Relaxed point defects in Li6ZnGeSi2Te2Se8 (C2)

Each is one defect in a periodic cell, named by the atoms that it adds and removes. Nearby atoms may have rearranged, and its site needn't be the most stable one. Unless it was free, the lattice is the bulk crystal's, which may come from another functional.

Zn in place of one Ge atom (Ge2Li18Se24Si6Te6Zn4, charge -2), loosely relaxed in r2SCAN+rVV10:
60
Lattice="6.4381 -8.7371 -0.0053 6.4381 8.7371 -0.0053 -0.2525 0 12.6575" pbc="T T T"
Se 8.466 -4.396 0.594
Se 1.9 -1.349 0.582
Se 8.325 1.442 0.605
Li 10.09 -2.741 1.3
Li 10.033 3.188 1.318
Li 3.754 0.196 1.409
Te 5.818 -7.268 1.99
Te 5.791 -1.569 2.001
Te 5.853 4.293 1.981
Li 7.971 -5.583 2.582
Li 7.77 0.138 2.625
Li 7.921 6.036 2.583
Se 9.743 -1.248 3.328
Se 3.316 1.633 3.445
Se 3.265 -4.175 3.451
Si 5.104 -2.966 3.932
Si 11.552 -0.075 3.905
Si 5.139 2.812 3.952
Se 6.886 -4.335 4.478
Se 6.942 1.535 4.524
Se 6.911 7.346 4.468
Li 8.911 -2.924 5.005
Li 2.531 -0.04 5.131
Li 8.959 2.924 5.143
Se 10.923 1.365 5.58
Se 4.486 4.329 5.553
Se 4.468 -1.563 5.663
Zn 6.311 -5.855 6.325
Zn 6.311 -0.072 6.323
Zn 6.311 5.802 6.324
Se 8.156 -1.561 6.983
Se 1.699 1.365 7.065
Se 8.139 4.328 7.09
Li 10.094 -0.039 7.514
Li 3.663 2.924 7.498
Li 3.711 -2.923 7.64
Se 5.683 1.539 8.121
Se 5.738 -4.329 8.168
Se 5.712 7.346 8.179
Si 7.519 -2.964 8.715
Si 1.071 -0.075 8.74
Si 7.486 2.815 8.692
Se 9.358 -4.176 9.192
Se 9.309 1.636 9.199
Se 2.881 -1.245 9.316
Li 4.856 0.139 10.015
Li 4.651 -5.578 10.059
Li 4.7 6.034 10.061
Te 6.833 -1.568 10.641
Te 6.799 -7.267 10.653
Te 6.767 4.296 10.664
Li 8.868 0.198 11.234
Li 2.531 -2.737 11.341
Li 2.588 3.18 11.321
Se 4.156 -4.389 12.046
Se 4.302 1.439 12.039
Se 10.719 -1.349 12.059
Zn 6.187 -3.347 12.65
Ge 6.186 2.634 12.651
Ge 6.183 8.584 12.651

Zn in place of one Ge atom (Ge2Li18Se24Si6Te6Zn4, charge -1, atomic moments summing to 0.6 μB), loosely relaxed in r2SCAN+rVV10:
60
Lattice="6.4381 -8.7371 -0.0053 6.4381 8.7371 -0.0053 -0.2525 0 12.6575" pbc="T T T"
Ge 6.44 2.648 -0.007
Ge 6.439 8.581 -0.004
Zn 6.371 -3.381 0.065
Se 8.499 -4.273 0.504
Se 1.902 -1.349 0.586
Se 8.344 1.467 0.584
Li 10.187 -2.704 1.362
Li 3.747 0.179 1.418
Li 10.036 3.203 1.357
Te 5.822 -7.261 1.981
Te 5.796 -1.587 2.017
Te 5.875 4.293 1.985
Li 7.955 -5.51 2.55
Li 7.79 0.152 2.606
Li 7.928 6.048 2.595
Se 9.738 -1.229 3.349
Se 3.291 1.676 3.397
Se 3.268 -4.173 3.462
Si 11.556 -0.066 3.921
Si 5.132 2.817 3.946
Si 5.1 -2.972 3.965
Se 6.898 -4.321 4.484
Se 6.922 1.518 4.509
Se 6.91 7.352 4.47
Li 8.929 -2.921 5.03
Li 2.525 -0.016 5.096
Li 8.94 2.908 5.138
Se 10.922 1.378 5.583
Se 4.491 4.318 5.561
Se 4.457 -1.547 5.662
Zn 6.321 -5.875 6.314
Zn 6.304 -0.071 6.321
Zn 6.318 5.795 6.324
Se 8.152 -1.546 7.006
Se 1.711 1.363 7.058
Se 8.135 4.302 7.089
Li 10.108 -0.028 7.527
Li 3.691 2.891 7.493
Li 3.693 -2.928 7.624
Se 5.728 -4.339 8.145
Se 5.694 1.489 8.159
Se 5.719 7.347 8.175
Si 7.53 -3.018 8.669
Si 1.079 -0.079 8.724
Si 7.485 2.801 8.7
Se 9.372 -4.193 9.17
Se 9.305 1.624 9.233
Se 2.88 -1.259 9.315
Li 4.665 -5.586 10.037
Li 4.691 6.048 10.048
Li 4.822 0.117 10.062
Te 6.799 -7.28 10.651
Te 6.858 -1.646 10.662
Te 6.739 4.287 10.655
Li 2.424 -2.719 11.314
Li 8.887 0.177 11.257
Li 2.598 3.152 11.261
Se 4.117 -4.346 12.02
Se 10.727 -1.362 12.069
Se 4.296 1.441 12.071

Si in place of one Se atom (Ge3Li18Se23Si7Te6Zn3, charge -2), loosely relaxed in r2SCAN+rVV10:
60
Lattice="6.4381 -8.7371 -0.0053 6.4381 8.7371 -0.0053 -0.2525 0 12.6575" pbc="T T T"
Ge 6.253 -2.939 0.201
Se 8.412 1.554 0.43
Se 8.247 -4.321 0.504
Se 1.897 -1.377 0.621
Li 10.07 -2.809 1.221
Li 10.078 3.312 1.24
Li 3.699 0.254 1.495
Te 5.766 -7.313 1.953
Te 5.765 4.237 1.958
Li 7.773 -5.46 2.547
Li 8.528 0.504 2.615
Li 7.806 5.986 2.579
Te 6.058 -0.795 2.712
Se 3.406 -3.954 3.316
Se 9.891 -1.385 3.338
Se 3.033 1.728 3.415
Si 11.652 -0.148 3.9
Si 5.035 2.633 3.944
Si 5.127 -2.749 4.173
Si 6.786 1.148 4.374
Se 6.877 -4.223 4.503
Se 7.021 7.337 4.5
Li 8.942 2.832 4.819
Li 8.953 -2.938 5.082
Li 2.616 -0.018 5.137
Se 10.956 1.373 5.48
Se 4.486 4.275 5.524
Se 4.362 -1.62 5.989
Zn 6.338 -5.874 6.275
Zn 6.3 -0.07 6.341
Zn 6.327 5.719 6.268
Se 8.132 4.171 6.943
Se 8.144 -1.611 7.047
Se 1.712 1.347 7.068
Li 10.081 -0.037 7.412
Li 3.698 2.917 7.498
Li 3.624 -3.144 7.797
Se 5.698 7.322 8.092
Se 5.768 -4.431 8.177
Se 5.662 1.496 8.19
Si 7.479 2.759 8.645
Si 7.541 -3.057 8.713
Si 1.056 -0.125 8.698
Se 9.322 1.601 9.152
Se 9.368 -4.249 9.254
Se 2.824 -1.322 9.343
Li 4.697 -5.695 10.027
Li 4.765 0.105 10.043
Li 4.712 6.028 9.981
Te 6.805 -7.334 10.637
Te 6.812 -1.578 10.599
Te 6.767 4.288 10.597
Li 8.886 0.152 11.155
Li 2.537 3.129 11.343
Li 2.441 -2.767 11.371
Se 4.235 -4.343 11.926
Se 10.726 -1.394 12.011
Se 4.283 1.421 12.078
Ge 6.17 2.662 12.625
Ge 6.185 8.542 12.632

Si in place of one Se atom (Ge3Li18Se23Si7Te6Zn3, charge -1, atomic moments summing to 0.6 μB), relaxed in r2SCAN+rVV10:
60
Lattice="6.4381 -8.7371 -0.0053 6.4381 8.7371 -0.0053 -0.2525 0 12.6575" pbc="T T T"
Ge 6.458 -2.904 0.053
Se 8.441 1.594 0.414
Se 8.315 -4.25 0.575
Se 1.891 -1.39 0.622
Li 10.162 -2.737 1.284
Li 10.109 3.295 1.301
Li 3.662 0.246 1.46
Te 5.743 -7.337 1.961
Te 5.775 4.238 1.957
Li 7.703 -5.475 2.576
Te 5.979 -0.948 2.587
Li 8.531 0.487 2.566
Li 7.806 5.988 2.591
Se 3.357 -4.016 3.35
Se 9.856 -1.392 3.386
Se 3.003 1.714 3.365
Si 11.626 -0.157 3.932
Si 5.007 2.603 3.889
Si 5.084 -2.817 4.168
Si 6.752 1.069 4.274
Se 6.852 -4.243 4.545
Se 6.998 7.33 4.505
Li 8.924 2.781 4.813
Li 8.958 -2.98 5.117
Li 2.584 -0.01 5.122
Se 10.936 1.365 5.509
Se 4.494 4.212 5.512
Se 4.338 -1.632 5.951
Zn 6.309 -5.884 6.323
Zn 6.283 -0.104 6.278
Zn 6.314 5.693 6.254
Se 8.125 4.146 6.915
Se 8.139 -1.607 7.06
Se 1.702 1.358 7.074
Li 10.087 -0.029 7.46
Li 3.714 2.895 7.521
Li 3.596 -3.149 7.756
Se 5.695 7.308 8.085
Se 5.748 -4.405 8.227
Se 5.705 1.462 8.158
Si 7.499 2.756 8.637
Si 7.544 -3.062 8.705
Si 1.043 -0.129 8.683
Se 9.376 1.661 9.179
Se 9.356 -4.247 9.277
Se 2.826 -1.315 9.309
Li 4.71 0.154 10.025
Li 4.721 6.026 9.977
Li 4.709 -5.603 10.142
Te 6.796 -7.337 10.649
Te 6.854 -1.477 10.567
Te 6.785 4.3 10.583
Li 8.977 0.204 11.171
Li 2.425 -2.698 11.343
Li 2.522 3.119 11.346
Se 10.731 -1.41 12.011
Se 4.301 -4.157 12.082
Se 4.291 1.44 12.079
Ge 6.184 2.685 12.609
Ge 6.183 8.528 12.639

Si in place of one Te atom (Ge3Li18Se24Si7Te5Zn3, charge -2), loosely relaxed in r2SCAN+rVV10:
60
Lattice="6.4381 -8.7371 -0.0053 6.4381 8.7371 -0.0053 -0.2525 0 12.6575" pbc="T T T"
Ge 6.515 2.188 0.052
Ge 6.292 8.459 0.157
Se 8.252 -4.287 0.612
Se 1.851 -1.417 0.631
Se 9.731 1.439 1.086
Li 3.565 0.27 1.288
Li 10.123 -2.744 1.37
Li 4.206 -5.129 1.466
Si 5.494 -7.506 1.883
Te 5.813 4.179 1.908
Te 5.843 -1.363 1.978
Li 7.46 -5.758 2.463
Li 8.139 0.227 2.537
Li 7.759 5.986 2.583
Se 3.294 -4.015 3.437
Se 3.146 1.695 3.352
Se 9.686 -1.443 3.495
Si 11.5 -0.132 3.786
Si 5.039 2.809 3.872
Si 5.124 -2.873 3.977
Se 6.853 1.476 4.391
Se 6.868 -4.274 4.452
Se 6.889 7.337 4.459
Li 8.906 2.888 4.987
Li 2.443 0.023 5.078
Li 8.943 -3.039 5.184
Se 10.851 1.366 5.498
Se 4.485 -1.428 5.629
Se 4.493 4.217 5.607
Zn 6.206 -5.865 6.268
Zn 6.35 0.017 6.319
Zn 6.33 5.75 6.269
Se 8.158 -1.518 7.043
Se 8.16 4.233 7.041
Se 1.622 1.406 7.061
Li 3.646 -2.917 7.517
Li 10.142 0.019 7.505
Li 3.659 2.859 7.572
Se 5.682 7.3 8.114
Se 5.705 -4.251 8.163
Se 5.739 1.508 8.177
Si 7.521 -2.957 8.702
Si 0.998 -0.086 8.703
Si 7.553 2.803 8.753
Se 2.836 -1.263 9.204
Se 9.299 -4.187 9.259
Se 9.366 1.596 9.292
Li 4.666 0.189 10.044
Li 4.885 5.852 9.976
Li 4.745 -5.608 10.055
Te 6.701 -7.42 10.696
Te 6.9 -1.371 10.656
Te 6.875 4.155 10.76
Li 2.376 -2.596 11.28
Li 2.34 3.15 11.29
Li 9.234 0.254 11.521
Se 4.286 -4.095 11.952
Se 10.775 -1.663 11.977
Se 4.08 1.533 11.972
Ge 6.201 -2.981 12.616

Si in place of one Te atom (Ge3Li18Se24Si7Te5Zn3, charge -1, atomic moments summing to 0.4 μB), loosely relaxed in r2SCAN+rVV10:
60
Lattice="6.4381 -8.7371 -0.0053 6.4381 8.7371 -0.0053 -0.2525 0 12.6575" pbc="T T T"
Ge 6.509 2.171 0.038
Ge 6.356 8.464 0.034
Se 8.216 -4.333 0.6
Se 1.862 -1.407 0.624
Se 9.711 1.518 1.067
Li 3.607 0.252 1.293
Li 10.121 -2.792 1.372
Li 4.145 -5.009 1.458
Si 11.776 1 1.827
Te 5.811 4.165 1.892
Te 5.856 -1.377 1.977
Li 7.612 -5.762 2.523
Li 8.107 0.271 2.546
Li 7.713 6.002 2.573
Se 3.179 1.649 3.365
Se 3.25 -3.979 3.458
Se 9.677 -1.413 3.481
Si 11.481 -0.14 3.906
Si 5.052 2.808 3.874
Si 5.108 -2.867 3.978
Se 6.831 -4.314 4.43
Se 6.86 1.48 4.402
Se 6.886 7.354 4.475
Li 8.884 2.906 4.997
Li 2.469 0.011 5.109
Li 8.914 -3.058 5.158
Se 10.845 1.389 5.534
Se 4.506 -1.436 5.645
Se 4.487 4.227 5.59
Zn 6.226 -5.853 6.312
Zn 6.367 0.015 6.331
Zn 6.327 5.735 6.29
Se 8.17 -1.533 7.032
Se 1.633 1.411 7.062
Se 8.158 4.237 7.052
Li 3.654 -2.93 7.517
Li 10.131 0.006 7.53
Li 3.678 2.865 7.573
Se 5.684 7.303 8.118
Se 5.721 -4.248 8.177
Se 5.741 1.506 8.177
Si 7.543 -2.958 8.706
Si 1.016 -0.102 8.681
Si 7.545 2.805 8.759
Se 2.849 -1.268 9.197
Se 9.323 -4.182 9.261
Se 9.367 1.606 9.287
Li 4.731 -5.594 10.046
Li 4.677 0.182 10.04
Li 4.887 5.863 9.991
Te 6.725 -7.386 10.659
Te 6.914 -1.37 10.658
Te 6.867 4.152 10.776
Li 2.365 -2.594 11.256
Li 2.387 3.159 11.283
Li 9.202 0.276 11.474
Se 4.279 -4.069 11.928
Se 10.759 -1.62 11.987
Se 4.081 1.512 11.975
Ge 6.198 -2.973 12.603

Si in place of one Li atom (Ge3Li17Se24Si7Te6Zn3, charge +3), loosely relaxed in r2SCAN+rVV10:
60
Lattice="6.4381 -8.7371 -0.0053 6.4381 8.7371 -0.0053 -0.2525 0 12.6575" pbc="T T T"
Ge 6.475 -3.109 0.158
Se 1.543 -1.479 0.47
Se 8.318 1.412 0.465
Se 8.4 -4.288 0.586
Li 3.477 0.094 1.333
Li 10.172 3.242 1.313
Li 10.182 -2.713 1.365
Te 5.759 -1.474 2.035
Te 5.921 4.238 1.987
Te 5.791 -7.241 2.081
Li 7.97 -5.578 2.642
Li 7.939 0.06 2.635
Li 7.932 6.092 2.639
Se 3.276 -4.185 3.393
Se 9.817 -1.318 3.38
Se 3.307 1.596 3.356
Si 5.138 2.718 3.931
Si 5.108 -3.045 3.98
Si 11.595 -0.134 4.017
Se 6.973 1.461 4.441
Se 6.924 -4.317 4.504
Se 6.975 7.327 4.534
Li 9.005 -2.971 5.082
Li 2.525 0.027 5.135
Li 8.965 2.859 5.069
Se 4.566 4.241 5.541
Se 4.477 -1.544 5.581
Se 10.932 1.368 5.627
Zn 6.346 -0.117 6.224
Zn 6.333 -5.881 6.323
Zn 6.405 5.668 6.317
Se 8.224 -1.499 7.022
Se 1.727 1.406 7.103
Se 8.256 4.121 7.17
Li 3.716 -2.911 7.536
Li 3.708 2.928 7.516
Li 10.253 -0.101 7.555
Se 5.685 1.429 8.107
Se 5.77 -4.233 8.17
Se 5.804 7.246 8.158
Si 7.629 -3.01 8.592
Si 1.119 -0.135 8.672
Si 7.369 2.755 8.736
Se 9.403 -4.149 9.265
Se 2.929 -1.295 9.253
Se 9.259 1.49 9.471
Li 4.764 -5.545 10.033
Li 4.623 0.298 9.995
Li 4.74 6.084 10.036
Te 6.8 -7.268 10.566
Te 6.778 -1.446 10.661
Te 6.797 4.293 10.68
Li 2.519 -2.602 11.289
Si 8.694 0.179 11.296
Li 2.478 3.169 11.266
Se 10.455 -1.137 11.948
Se 4.332 -4.196 12.024
Se 4.163 1.456 12.071
Ge 12.545 0.082 12.641
Ge 6.019 2.695 12.588

Si in place of one Li atom (Ge3Li17Se24Si7Te6Zn3, charge +2, atomic moments summing to 0.6 μB), loosely relaxed in r2SCAN+rVV10:
60
Lattice="6.4381 -8.7371 -0.0053 6.4381 8.7371 -0.0053 -0.2525 0 12.6575" pbc="T T T"
Ge 6.43 -3.133 0.09
Ge 6.588 8.52 0.073
Se 8.249 1.415 0.428
Se 8.378 -4.264 0.546
Se 2.048 -1.5 0.581
Li 10.126 -2.619 1.264
Li 3.676 0.208 1.409
Li 10.274 3.083 1.352
Te 5.82 -1.52 2.035
Te 5.915 4.334 1.972
Te 5.944 -7.323 2.081
Li 7.969 -5.527 2.629
Li 7.957 0.09 2.62
Li 8.036 6.038 2.648
Se 3.343 -4.27 3.405
Se 9.837 -1.299 3.367
Se 3.315 1.678 3.389
Si 5.148 2.809 3.933
Si 5.135 -3.069 3.98
Si 11.638 -0.129 3.995
Se 6.958 1.501 4.428
Se 6.961 -4.307 4.536
Se 6.993 7.288 4.529
Li 9.012 -2.913 5.091
Li 2.517 0.027 5.099
Li 8.994 2.824 5.106
Se 4.468 -1.542 5.551
Se 10.951 1.327 5.644
Se 4.562 4.293 5.57
Zn 6.305 -0.071 6.218
Zn 6.34 -5.903 6.323
Zn 6.404 5.715 6.348
Se 8.148 -1.482 7.028
Se 1.727 1.375 7.085
Se 8.223 4.133 7.153
Li 3.703 -2.932 7.494
Li 3.644 2.965 7.508
Li 10.197 -0.097 7.585
Se 5.629 1.472 8.102
Se 5.709 -4.292 8.166
Se 5.771 7.265 8.181
Si 7.518 -2.99 8.603
Si 1.107 -0.128 8.699
Si 7.331 2.79 8.734
Se 9.326 -4.099 9.242
Se 2.914 -1.331 9.211
Se 9.164 1.5 9.473
Li 4.464 0.386 9.971
Li 4.828 -5.69 10.071
Li 4.62 6.157 10.072
Te 6.547 -1.45 10.598
Te 6.88 -7.358 10.658
Te 6.739 4.359 10.663
Li 2.443 3.201 11.231
Li 2.575 -2.703 11.25
Si 8.563 0.111 11.259
Se 10.37 -1.048 11.921
Se 4.324 -4.323 12.04
Se 4.145 1.54 12.082
Ge 6.019 2.757 12.59

Si in place of one Zn atom (Ge3Li18Se24Si7Te6Zn2, charge +2), loosely relaxed in r2SCAN+rVV10:
60
Lattice="6.4381 -8.7371 -0.0053 6.4381 8.7371 -0.0053 -0.2525 0 12.6575" pbc="T T T"
Ge 6.439 -3.182 -0.004
Ge 6.435 2.676 -0.003
Ge 6.435 8.479 -0.004
Se 1.92 -1.428 0.536
Se 8.333 1.456 0.532
Se 8.378 -4.295 0.615
Li 10.066 3.107 1.278
Li 3.702 0.162 1.406
Li 10.094 -2.612 1.48
Te 5.846 -7.305 1.958
Te 5.827 4.296 1.994
Te 5.902 -1.585 2.055
Li 7.981 -5.713 2.576
Li 7.931 0.261 2.602
Li 7.906 6.024 2.577
Se 3.287 -4.244 3.371
Se 3.345 1.597 3.43
Se 9.769 -1.107 3.573
Si 11.695 -0.058 3.922
Si 5.159 2.792 3.943
Si 5.051 -3.046 3.958
Se 6.948 1.484 4.505
Se 6.993 7.361 4.518
Se 6.925 -4.443 4.569
Li 9.014 -2.945 5.111
Li 2.575 -0.013 5.124
Li 8.874 2.967 5.144
Se 4.51 4.301 5.547
Se 4.499 -1.597 5.617
Se 11.023 1.521 5.632
Si 6.309 -5.837 6.322
Zn 6.311 -0.057 6.324
Zn 6.31 5.772 6.325
Se 8.124 -1.597 7.031
Se 1.592 1.522 7.023
Se 8.113 4.304 7.104
Li 3.609 -2.943 7.537
Li 10.046 -0.015 7.53
Li 3.749 2.962 7.504
Se 5.7 -4.443 8.079
Se 5.677 1.485 8.147
Se 5.631 7.363 8.134
Si 7.573 -3.044 8.692
Si 0.929 -0.057 8.733
Si 7.465 2.794 8.708
Se 2.856 -1.104 9.076
Se 9.28 1.6 9.221
Se 9.336 -4.245 9.276
Li 4.643 -5.708 10.068
Li 4.696 0.261 10.051
Li 4.715 6.025 10.072
Te 6.723 -1.584 10.596
Te 6.773 -7.3 10.694
Te 6.795 4.299 10.659
Li 2.528 -2.609 11.167
Li 8.92 0.165 11.242
Li 2.553 3.107 11.366
Se 4.245 -4.292 12.032
Se 10.697 -1.426 12.112
Se 4.284 1.459 12.117

Si in place of one Zn atom (Ge3Li18Se24Si7Te6Zn2, charge +1, atomic moments summing to 0.5 μB), loosely relaxed in r2SCAN+rVV10:
60
Lattice="6.4381 -8.7371 -0.0053 6.4381 8.7371 -0.0053 -0.2525 0 12.6575" pbc="T T T"
Ge 6.398 8.486 0.036
Se 8.374 -4.241 0.631
Se 1.872 -1.427 0.608
Se 8.324 1.5 0.551
Li 3.579 0.287 1.298
Li 10.061 3.145 1.339
Li 10.068 -2.578 1.516
Te 5.753 -1.431 1.876
Te 5.83 -7.307 1.991
Te 5.775 4.318 1.977
Li 7.921 -5.618 2.611
Li 7.868 0.223 2.574
Li 7.808 6.047 2.621
Se 3.226 -4.141 3.355
Se 3.293 1.628 3.404
Se 9.746 -1.082 3.59
Si 5.002 -2.893 3.847
Si 5.124 2.796 3.933
Si 11.667 -0.022 3.981
Se 6.814 -4.225 4.415
Se 6.94 1.512 4.475
Se 6.948 7.357 4.554
Li 8.957 -2.945 5.087
Li 2.512 0.041 5.142
Li 8.955 2.947 5.092
Se 4.461 -1.498 5.574
Se 4.483 4.29 5.555
Se 11.128 1.576 5.665
Si 6.59 -5.841 6.223
Zn 6.326 -0.051 6.297
Zn 6.301 5.737 6.359
Se 8.165 -1.559 7.032
Se 8.135 4.262 7.073
Se 1.674 1.307 7.214
Li 3.677 -2.969 7.471
Li 10.164 0.007 7.549
Li 3.719 2.881 7.502
Se 5.768 -4.454 7.986
Se 5.709 1.477 8.145
Se 5.677 7.271 8.211
Si 7.573 -3.057 8.642
Si 7.504 2.778 8.703
Si 1.06 -0.254 8.838
Se 9.342 -4.252 9.241
Se 2.92 -1.396 9.295
Se 9.316 1.598 9.26
Li 4.767 -5.723 9.973
Li 4.692 0.195 10.016
Li 4.684 5.995 10.112
Te 6.746 -1.592 10.573
Te 6.805 4.311 10.648
Te 6.82 -7.412 10.714
Li 8.9 0.176 11.279
Li 2.537 -2.772 11.363
Li 2.496 3.168 11.352
Se 4.327 -4.427 12.025
Se 4.257 1.518 12.02
Se 10.665 -1.426 12.137
Ge 6.174 -3.166 12.636
Ge 6.164 2.691 12.633

Ge in place of one Se atom (Ge4Li18Se23Si6Te6Zn3, charge -2), loosely relaxed in r2SCAN+rVV10:
60
Lattice="6.4381 -8.7371 -0.0053 6.4381 8.7371 -0.0053 -0.2525 0 12.6575" pbc="T T T"
Ge 6.237 -2.945 0.201
Se 8.407 1.558 0.417
Se 8.238 -4.319 0.51
Se 1.895 -1.372 0.619
Li 10.066 -2.806 1.211
Li 10.078 3.302 1.233
Li 3.701 0.253 1.507
Te 5.769 -7.31 1.952
Te 5.759 4.249 1.952
Li 7.778 -5.462 2.552
Li 8.514 0.463 2.574
Li 7.804 5.99 2.575
Te 6.055 -0.824 2.697
Se 3.411 -3.949 3.297
Se 9.898 -1.389 3.336
Se 3.044 1.736 3.423
Si 11.655 -0.145 3.898
Si 5.038 2.657 3.952
Si 5.133 -2.755 4.165
Ge 6.858 1.171 4.405
Se 6.879 -4.229 4.507
Se 7.025 7.343 4.498
Li 9.002 2.873 4.816
Li 8.943 -2.928 5.081
Li 2.623 -0.015 5.136
Se 10.963 1.37 5.486
Se 4.476 4.297 5.53
Se 4.36 -1.63 5.983
Zn 6.347 -5.88 6.281
Zn 6.32 5.732 6.268
Zn 6.287 -0.093 6.37
Se 8.123 4.177 6.936
Se 8.142 -1.618 7.058
Se 1.721 1.344 7.07
Li 10.079 -0.041 7.41
Li 3.698 2.924 7.497
Li 3.621 -3.149 7.798
Se 5.697 7.327 8.097
Se 5.767 -4.434 8.18
Se 5.652 1.497 8.197
Si 7.473 2.761 8.637
Si 7.542 -3.067 8.721
Si 1.059 -0.124 8.7
Se 9.314 1.601 9.141
Se 9.366 -4.261 9.269
Se 2.825 -1.325 9.344
Li 4.693 -5.705 10.02
Li 4.705 6.028 9.981
Li 4.761 0.105 10.051
Te 6.804 -7.331 10.636
Te 6.804 -1.586 10.602
Te 6.762 4.289 10.592
Li 8.877 0.154 11.143
Li 2.434 -2.769 11.372
Li 2.533 3.122 11.358
Se 4.226 -4.351 11.916
Se 10.72 -1.385 12.007
Se 4.281 1.417 12.087
Ge 6.164 2.668 12.624
Ge 6.182 8.545 12.63

Ge in place of one Se atom (Ge4Li18Se23Si6Te6Zn3, charge -1, atomic moments summing to 0.6 μB), relaxed in r2SCAN+rVV10:
60
Lattice="6.4381 -8.7371 -0.0053 6.4381 8.7371 -0.0053 -0.2525 0 12.6575" pbc="T T T"
Ge 6.44 -2.902 0.081
Se 8.434 1.595 0.4
Se 8.307 -4.247 0.586
Se 1.892 -1.386 0.617
Li 10.156 -2.733 1.277
Li 10.107 3.281 1.289
Li 3.666 0.243 1.468
Te 5.747 -7.33 1.962
Te 5.771 4.253 1.953
Te 5.981 -0.991 2.54
Li 8.513 0.451 2.527
Li 7.717 -5.484 2.582
Li 7.805 5.992 2.584
Se 3.362 -4.018 3.326
Se 9.862 -1.39 3.383
Se 3.022 1.715 3.374
Si 11.631 -0.153 3.927
Si 5.012 2.633 3.902
Si 5.095 -2.83 4.144
Ge 6.827 1.1 4.312
Se 6.856 -4.253 4.545
Se 7.004 7.334 4.502
Li 8.994 2.823 4.811
Li 8.941 -2.961 5.116
Li 2.588 -0.006 5.122
Se 10.943 1.357 5.516
Se 4.474 4.239 5.519
Se 4.335 -1.646 5.925
Zn 6.311 -5.887 6.327
Zn 6.266 -0.131 6.307
Zn 6.302 5.707 6.252
Se 8.108 4.146 6.903
Se 8.134 -1.613 7.079
Se 1.707 1.36 7.075
Li 10.083 -0.034 7.462
Li 3.712 2.904 7.524
Li 3.59 -3.155 7.742
Se 5.695 7.312 8.09
Se 5.744 -4.408 8.229
Se 5.693 1.461 8.167
Si 7.491 2.756 8.631
Si 7.542 -3.072 8.723
Si 1.048 -0.128 8.682
Se 9.37 1.664 9.169
Se 9.351 -4.259 9.297
Se 2.83 -1.32 9.302
Li 4.708 0.149 10.035
Li 4.715 6.025 9.979
Li 4.705 -5.607 10.143
Te 6.797 -7.339 10.648
Te 6.848 -1.484 10.582
Te 6.782 4.299 10.578
Li 8.97 0.205 11.158
Li 2.424 -2.7 11.34
Li 2.514 3.116 11.367
Se 10.726 -1.402 12.008
Se 4.295 -4.162 12.079
Se 4.288 1.44 12.087
Ge 6.177 2.693 12.611
Ge 6.181 8.531 12.64

Ge in place of one Te atom (Ge4Li18Se24Si6Te5Zn3, charge -2), loosely relaxed in r2SCAN+rVV10:
60
Lattice="6.4381 -8.7371 -0.0053 6.4381 8.7371 -0.0053 -0.2525 0 12.6575" pbc="T T T"
Ge 6.524 2.188 0.062
Ge 6.297 8.467 0.144
Se 8.274 -4.278 0.595
Se 1.851 -1.432 0.619
Se 9.669 1.442 1.067
Li 3.565 0.254 1.273
Li 4.041 -5.092 1.417
Li 10.132 -2.725 1.374
Ge 5.535 -7.427 1.901
Te 5.814 4.181 1.913
Te 5.842 -1.374 1.976
Li 7.527 -5.704 2.476
Li 8.127 0.227 2.543
Li 7.755 5.997 2.591
Se 3.15 1.687 3.342
Se 3.281 -4.013 3.461
Se 9.679 -1.436 3.504
Si 11.49 -0.126 3.811
Si 5.039 2.808 3.872
Si 5.123 -2.875 3.978
Se 6.847 1.472 4.394
Se 6.868 -4.272 4.46
Se 6.877 7.332 4.471
Li 8.905 2.873 4.994
Li 2.439 0.013 5.064
Li 8.945 -3.037 5.192
Se 10.849 1.365 5.53
Se 4.484 -1.43 5.629
Se 4.489 4.21 5.61
Zn 6.211 -5.866 6.276
Zn 6.343 0.018 6.325
Zn 6.336 5.732 6.273
Se 8.155 -1.515 7.046
Se 1.629 1.399 7.044
Se 8.162 4.22 7.046
Li 3.647 -2.928 7.508
Li 10.146 0.006 7.523
Li 3.657 2.851 7.572
Se 5.691 7.288 8.115
Se 5.71 -4.252 8.163
Se 5.737 1.507 8.184
Si 7.524 -2.957 8.704
Si 1.009 -0.093 8.688
Si 7.554 2.797 8.762
Se 2.849 -1.268 9.189
Se 9.306 -4.184 9.251
Se 9.365 1.588 9.298
Li 4.755 -5.624 10.047
Li 4.668 0.184 10.05
Li 4.893 5.846 9.984
Te 6.717 -7.426 10.68
Te 6.903 -1.372 10.659
Te 6.884 4.151 10.769
Li 2.386 -2.598 11.265
Li 2.35 3.144 11.274
Li 9.23 0.255 11.522
Se 4.299 -4.097 11.93
Se 10.777 -1.656 11.974
Se 4.086 1.532 11.974
Ge 6.208 -2.985 12.614
